Relaxed structures from a DFT study of an O vacancy near the interface of amorphous HfO2 on amorphous InGa3Zn2O8

They can include metastable forms and reference structures, such as a clean host or a free molecule. Learned potentials proposed many of the starting structures, and made any amorphous part.

A periodic cell (Ga60Hf80In20O319Zn40), relaxed in HSE06:
519
Lattice="11 11 0 -11 11 0 0 0 25.96" pbc="T T T"
O -4.735 8.406 0.002
O 6.22 8.438 0.026
Ga 0.852 4.849 0.167
Ga 0.85 15.857 0.155
O 0.642 1.35 0.402
O 0.639 12.35 0.397
Ga -9.212 9.372 0.562
Ga 1.786 9.366 0.554
O 4.489 5.758 0.734
O -6.715 10.995 0.658
O 4.276 10.991 0.662
O 4.505 16.753 0.726
O 0.478 8.089 0.84
O -0.741 5.841 0.93
O -7.576 8.466 0.903
O 3.414 8.463 0.911
O -0.739 16.85 0.921
O 0.453 19.119 0.852
Zn -6.239 12.894 1
Zn 4.765 12.889 0.99
In -1.241 2.435 1.113
In -1.241 13.449 1.107
O -3.289 9.98 1.275
O 7.715 9.965 1.294
O 1.813 16.522 1.636
O 1.811 5.509 1.654
O -3.826 5.847 1.694
Zn 7.297 11.847 1.7
Zn -3.706 11.861 1.681
O -3.835 16.855 1.702
Zn -3.934 7.969 1.77
Zn 7.06 7.972 1.775
In -1.225 9.803 1.821
In 9.783 9.797 1.829
O 1.027 10.369 1.94
O -9.957 10.379 1.957
Ga -6.514 9.777 2.088
Ga 4.487 9.772 2.089
Ga 1.403 12.287 2.145
O -4.783 13.62 2.135
O 6.217 13.612 2.138
Zn -5.304 15.581 2.09
Zn 5.703 15.574 2.077
Ga -9.595 12.291 2.156
O -7.848 13.031 2.197
O 3.15 13.03 2.184
Ga 0.497 17.775 2.249
Ga 0.497 6.767 2.254
O -2.004 7.784 2.336
O -2.003 18.778 2.35
O 0.588 3.023 2.411
O 0.59 14.03 2.39
In 3.456 17.765 2.443
O -2.102 3.722 2.547
Ga -2.118 5.609 2.526
In 3.451 6.766 2.454
O -1.654 11.856 2.46
O 9.347 11.85 2.476
O -2.109 14.734 2.535
Ga -2.12 16.621 2.529
Zn 2.61 3.848 2.711
Zn 2.607 14.851 2.683
O -5.793 8.075 2.85
O 5.2 8.079 2.864
O -5.237 11.047 2.964
O 5.768 11.044 2.983
O 1.705 7.84 3.142
O 1.714 18.845 3.13
O 4.214 4.922 3.377
O 4.22 15.912 3.354
O -0.421 5.79 3.537
O -7.665 10.161 3.476
O 3.325 10.17 3.464
O -0.415 16.792 3.529
Zn -3.444 13.862 3.616
Zn 7.547 13.872 3.616
Ga -9.497 9.646 3.732
Ga 1.495 9.642 3.719
Zn -6.958 12.002 3.716
Zn 4.051 12.01 3.698
Ga 0.151 4.071 3.899
Ga 0.156 15.071 3.883
O -0.714 9.624 3.962
O -0.711 20.627 3.973
O -9.836 11.741 4.092
O 1.153 11.737 4.06
O -2.828 6.044 4.284
O -2.82 17.049 4.29
Ga -4.27 10.637 4.447
In -1.966 7.948 4.486
Ga 6.731 10.639 4.473
In -0.931 11.779 4.491
In 10.081 11.777 4.51
O 1.892 15.295 4.543
In -1.965 18.954 4.498
O 1.885 4.298 4.568
Ga -5.57 7.863 4.702
Ga 5.424 7.875 4.718
O -3.92 8.874 4.665
O 7.08 8.874 4.678
O 3.462 6.917 4.889
O 8.019 11.942 4.947
O -3.001 11.964 4.905
O 3.469 17.897 4.875
O -0.754 2.952 5.041
O -0.768 13.954 5.007
O -4.42 14.577 5.065
O 6.587 14.568 5.078
Ga 3.462 16.051 5.148
Ga 3.445 5.076 5.175
O -7.334 12.943 5.291
O 3.682 12.92 5.292
Ga -3.797 16.194 5.536
Ga -3.783 5.185 5.55
O 1.616 9.314 5.584
O 1.603 20.283 5.585
O -5.106 6.428 5.71
O 5.883 6.434 5.717
O -5.151 11.221 5.95
O 5.868 11.208 5.995
In 1.907 12.136 5.997
In -9.103 12.207 6.035
Ga 2.764 8.04 6.148
Ga 2.755 19.012 6.13
Zn -5.957 13.921 6.153
Zn 5.065 13.88 6.173
O -6.433 8.678 6.33
O -1.279 7.876 6.439
O 4.577 8.685 6.357
O -0.219 11.286 6.522
O -1.277 18.876 6.453
O -0.201 0.296 6.567
Zn 0.012 9.281 6.692
Ga -3.577 12.099 6.731
Zn 0.011 20.292 6.703
Ga -0.536 3.388 6.809
O 4.059 4.538 6.849
Ga 7.446 12.073 6.768
Ga -0.537 14.36 6.779
O 4.075 15.52 6.819
Ga -6.266 10.362 7.097
Ga 4.74 10.363 7.146
O 1.071 13.584 7.24
O 1.054 2.605 7.324
O -0.435 5.131 7.291
O -3.035 5.173 7.258
O -0.465 16.102 7.283
O -3.078 16.192 7.254
Zn -5.347 7.227 7.407
Zn 5.661 7.209 7.429
O -7.98 10.973 7.401
O 3.024 10.973 7.417
O -4.701 13.323 7.536
O -1.924 13.297 7.513
O -1.891 2.314 7.58
Ga -1.862 6.596 7.625
O 6.347 13.315 7.56
Ga -1.879 17.59 7.626
O 2.071 7.424 7.726
O -2.729 10.733 7.72
O 2.047 18.418 7.715
O 8.306 10.741 7.795
Ga -1.122 11.6 8.147
O -3.617 7.626 8.232
O 7.402 7.63 8.249
Ga 9.907 11.634 8.203
Zn 0.921 5.918 8.303
Zn 0.925 16.866 8.257
O 0.404 9.793 8.637
O -5.239 10.386 8.6
O 5.789 10.4 8.638
In -3.301 14.593 8.619
In -3.286 3.599 8.668
O 0.415 20.764 8.675
Ga 4.183 4.661 8.8
Ga -3.562 9.405 8.828
Zn 1.997 13.595 8.838
Ga 4.26 15.682 8.751
O -6.452 6.646 8.888
O 4.569 6.636 8.917
Ga 7.456 9.396 8.874
Ga -8.798 10.301 8.918
Ga 2.178 10.315 8.949
Zn 1.773 2.62 9.03
Zn -5.577 12.516 9.142
O 3.905 13.874 9.125
O -0.785 6.878 9.208
Zn 5.513 12.521 9.195
O -7.237 13.858 9.167
O -0.794 17.85 9.209
Ga 2.869 7.388 9.476
Ga 2.841 18.361 9.464
O 2.387 5.449 9.609
O -7.537 9.149 9.611
O 3.482 9.173 9.584
O -5.009 15.587 9.634
O 6.058 15.65 9.558
O 2.373 16.443 9.567
O -2.067 9.275 10.045
O -9.049 11.743 9.987
O 1.971 11.774 9.958
O -1.174 11.975 9.954
O 9.907 11.974 10.034
O -3.854 13.014 10.003
Ga -0.276 19.624 10.007
Ga -0.25 8.771 10.066
O 8.964 9.294 10.126
O 7.205 13.053 10.085
In 6.348 6.621 10.226
In -4.673 6.651 10.191
O -2.109 4.149 10.447
O -2.283 15.188 10.387
O -4.569 8.847 10.494
O 6.436 8.823 10.504
O 1.365 7.827 10.613
O 1.29 14.059 10.576
O 1.353 18.83 10.636
Ga -1.415 5.861 10.668
Ga -6.141 9.884 10.69
Ga 4.875 9.892 10.682
Ga -1.433 16.776 10.687
O 1.144 3.124 10.77
O -6.173 11.708 10.781
O 4.861 11.718 10.817
Ga 8.319 11.938 11.026
Ga -2.722 11.985 10.982
Zn 0.408 12.349 10.992
Zn -10.528 11.396 11.132
O -2.841 6.829 11.17
In -7.705 12.984 11.231
In 3.328 13 11.195
O -2.811 17.848 11.185
Zn -4.027 14.534 11.346
Ga 1.762 15.676 11.308
Ga 1.849 4.791 11.408
Zn 7.237 14.492 11.543
Ga -3 8.75 11.632
O 3.539 4.014 11.727
O -0.006 5.306 11.698
Ga 7.978 8.779 11.688
O 3.501 15.039 11.693
O 0.06 16.406 11.669
O -5.922 6.686 11.865
O 5.076 6.684 11.883
O -0.002 9.49 11.856
O 0.067 20.567 11.891
In -0.722 3.146 12.031
O -3.007 10.632 12.208
O 7.741 10.669 12.216
O -6.417 9.439 12.436
O 4.519 9.409 12.403
Ga 1.072 8.041 12.517
O -3.09 13.056 12.526
O 8.334 13.109 12.51
Ga 4.681 16.079 12.535
Ga 1.115 19.033 12.536
Ga 4.692 5.088 12.583
O -0.051 1.272 12.794
O -0.286 12.416 12.816
O 2.111 6.32 12.859
O -8.214 11.929 12.942
O 2.661 11.953 12.872
O 6.199 15.13 12.947
O 2.134 17.383 12.945
In -1.468 14.289 13.015
O -4.767 15.17 12.969
Zn -0.977 10.547 13.084
Zn -5.298 8.056 13.188
Zn 5.682 8.087 13.188
O 1.27 3.68 13.342
O -3.399 8.252 13.343
O 1.28 14.705 13.301
O -0.427 7.331 13.446
O 7.594 8.232 13.381
Zn 10.345 10.415 13.468
O -0.397 18.359 13.482
Zn 3.364 10.249 13.573
Zn -7.573 10.206 13.659
O -1.294 4.187 13.823
Hf 0.378 16.477 13.832
Hf 0.271 5.486 13.894
Hf 1.5 1.891 14.111
O 2.06 8.631 14.082
Hf -3.683 11.747 14.126
Hf 7.4 11.798 14.084
Hf 1.421 12.893 14.088
O 2.083 19.65 14.119
O 4.335 5.249 14.439
O 4.327 16.25 14.401
Zn -2.085 7.46 14.513
Zn -2.091 18.384 14.516
Hf 3.172 6.927 14.724
O -2.074 10.687 14.717
O 8.909 10.674 14.741
O -5.329 13.02 14.741
O 5.67 13.022 14.692
Hf 3.184 17.93 14.749
O -6.078 7.944 14.975
O 4.923 7.934 14.975
Hf -5.175 15.016 15.035
Hf 5.794 15.024 15.015
O -10.463 10.848 15.065
O 0.632 11.04 15.147
O -4.934 10.592 15.288
O 6.129 10.618 15.278
O -2.602 13.13 15.265
O 8.416 13.118 15.346
O 1.681 5.652 15.393
O 1.701 16.62 15.415
O 3.335 10.534 15.502
O 2.849 13.33 15.51
O -8.06 13.373 15.528
O -0.876 16.671 15.497
O -3.623 5.045 15.594
O -7.731 10.556 15.572
O 0.053 13.499 15.575
O -3.559 15.96 15.648
O 0.274 2.267 15.722
O -0.889 5.907 15.658
Hf -1.814 4.045 15.827
Hf -1.062 11.837 16.046
O -3.047 7.881 16.147
Hf 1.565 9.501 16.121
Hf 9.911 11.843 16.111
Hf -6.456 11.986 16.139
Hf 4.592 11.964 16.097
Hf -1.758 14.921 16.066
O -3.034 18.815 16.166
Hf 1.526 20.464 16.174
Hf -4.843 8.834 16.448
Hf 6.179 8.841 16.411
O 2.691 7.684 16.601
O 2.662 18.665 16.632
O 0 8.124 16.692
O -0.047 19.014 16.678
O 5.424 14.941 17.004
O -5.555 14.968 17.037
O -0.031 4.109 17.12
Hf 0.692 6.215 17.086
Hf 0.748 17.186 17.125
Hf 1.792 2.988 17.156
Hf 1.826 14.012 17.159
O 0.028 15.133 17.239
O 10.186 10.347 17.478
O -0.885 10.391 17.455
O -5.525 7.169 17.552
O 5.498 7.174 17.555
O -5.07 12.204 17.608
O 5.933 12.198 17.596
O -2.553 4.251 17.729
Hf -1.862 8.486 17.728
Hf -1.862 19.469 17.746
Hf -4.138 5.602 17.788
O -1.475 12.899 17.817
O -2.511 15.289 17.837
Hf -4.149 16.623 17.804
O -1.499 1.802 17.89
O -6.052 9.694 17.947
O -3.505 9.693 17.888
O 4.966 9.69 17.912
O 7.518 9.698 17.858
O -8.838 10.051 17.919
O 2.201 10.062 17.874
O -7.509 12.893 17.904
O 3.5 12.912 17.889
O 2.187 4.818 18.024
O 2.248 15.83 18.047
Hf -7.322 8.082 18.45
Hf 3.674 8.086 18.425
O 1.038 1.724 18.523
O 1.039 12.707 18.453
O -2.754 6.837 18.667
O -2.743 17.84 18.707
Hf -5.722 13.841 18.795
Hf 5.28 13.837 18.785
Hf -0.956 3.631 18.925
O -0.242 5.762 18.925
O 1.654 7.512 18.991
Hf -0.89 14.66 19.037
O -0.216 16.768 18.985
O 1.657 18.497 19
Hf -4.59 10.937 19.208
Hf 6.41 10.93 19.189
Hf -0.912 11.439 19.186
Hf 10.089 11.39 19.24
Hf -8.32 11.488 19.32
Hf 2.692 11.478 19.289
O -4.876 15.748 19.442
O 6.086 15.753 19.41
O -0.87 8.433 19.533
O -0.853 19.442 19.549
O 3.833 6.45 19.663
O 3.837 17.46 19.694
O -4.085 13.097 19.791
O 6.913 13.088 19.789
Hf 1.77 5.616 19.915
O -6.371 11.929 19.983
O 4.635 11.923 19.961
Hf 1.8 16.618 19.957
O -7.735 9.412 20.105
O 3.262 9.425 20.084
O -2.612 10.812 20.084
O 0.77 10.788 20.139
O 8.363 10.791 20.091
O -10.21 10.782 20.192
O 0.733 3.877 20.315
O -2.137 4.518 20.293
O 0.8 14.849 20.339
O -1.113 2.049 20.446
Hf -1.541 6.502 20.442
O -1.07 13.055 20.437
O -6.78 14.446 20.445
O 4.21 14.438 20.439
O -2.093 15.534 20.385
Hf 0.952 8.772 20.51
Hf -1.535 17.535 20.487
Hf 0.975 19.772 20.526
O -4.845 9.763 20.922
O 6.133 9.755 20.903
O -8.63 12.607 21.117
O 2.387 12.568 21.103
Hf 4.718 5.346 21.188
Hf 4.745 16.325 21.186
O 0.4 6.794 21.271
O -2.936 7.696 21.317
Hf -3.48 14.308 21.279
Hf 7.576 14.266 21.278
O 0.417 17.799 21.301
O -2.955 18.707 21.337
Hf 0.563 2.269 21.53
Hf 0.592 13.216 21.548
O 2.648 5.595 21.74
Hf -2.882 9.642 21.782
Hf 8.08 9.651 21.797
O 2.668 16.603 21.773
Hf -6.612 9.058 21.872
Hf 4.369 9.061 21.863
O -0.711 9.469 21.925
O -0.74 20.471 21.931
O -4.367 4.919 21.979
O -5.706 7.19 22.008
O 5.268 7.2 22.013
Hf -6.799 13.015 22.005
Hf 4.221 13.008 21.995
O -4.391 15.952 22.005
O 2.276 8.442 22.132
O 2.289 19.451 22.154
O -1.874 5.736 22.5
O -6.756 10.973 22.529
O 4.253 10.972 22.53
O 6.224 13.147 22.508
O -4.793 13.171 22.513
O -1.881 16.79 22.568
O -2.305 2.802 22.904
Hf -3.771 6.701 22.947
O -2.321 13.813 22.875
O -6.781 14.979 22.906
O 4.242 14.966 22.901
Hf -3.792 17.724 22.98
O 0.481 3.457 23.122
Hf 1.623 6.773 23.068
O 0.496 14.438 23.114
Hf 1.634 17.789 23.093
O 0.428 0.931 23.238
O 0.443 11.918 23.239
O -3.846 8.742 23.445
O 7.099 8.768 23.447
O -2.317 10.744 23.476
O 8.657 10.756 23.482
Hf -0.331 10.136 23.742
Hf -0.351 21.153 23.736
Hf -1.328 4.347 23.829
Hf -1.313 15.323 23.801
O 0.341 8.203 23.977
O -6.735 8.93 24.015
O 4.234 8.929 24.014
O -7.836 12.712 24.017
O 3.167 12.709 24.011
O 0.342 19.221 23.984
O 3.081 6.361 24.406
Hf -3.91 13.243 24.412
Hf 7.102 13.222 24.413
O 3.09 17.364 24.423
O 0.291 5.787 24.495
O -5.226 5.977 24.458
O 5.767 5.988 24.475
O 0.285 16.794 24.489
Hf -7.073 10.865 24.564
Hf 3.929 10.863 24.563
Hf 1.271 2.17 24.677
O -2.578 6.706 24.748
O -4.908 11.334 24.7
O 6.082 11.329 24.714
Hf 1.281 13.17 24.682
Hf 4.128 4.498 24.785
Hf 4.139 15.493 24.779
O -2.632 17.815 24.802
O -2.984 3.983 24.982
O -9.071 10.316 24.972
O 1.914 10.314 24.964
O -2.976 15.015 24.958
Hf -3.505 9.943 25.115
Hf 7.487 9.939 25.133
Hf -0.821 7.354 25.39
Hf -6.381 7.464 25.363
Hf 4.597 7.469 25.366
O -5.583 14.028 25.409
O 5.417 14.021 25.406
Hf -0.829 18.367 25.386
O -0.339 3.491 25.521
O 2.318 3.823 25.462
O -1.397 9.422 25.488
O -0.337 14.494 25.507
O 2.32 14.826 25.456
O -1.399 20.445 25.489
Zn -3.786 5.519 25.787
Zn -3.777 16.533 25.795
O -2.777 12.381 25.884
O 8.219 12.354 25.897
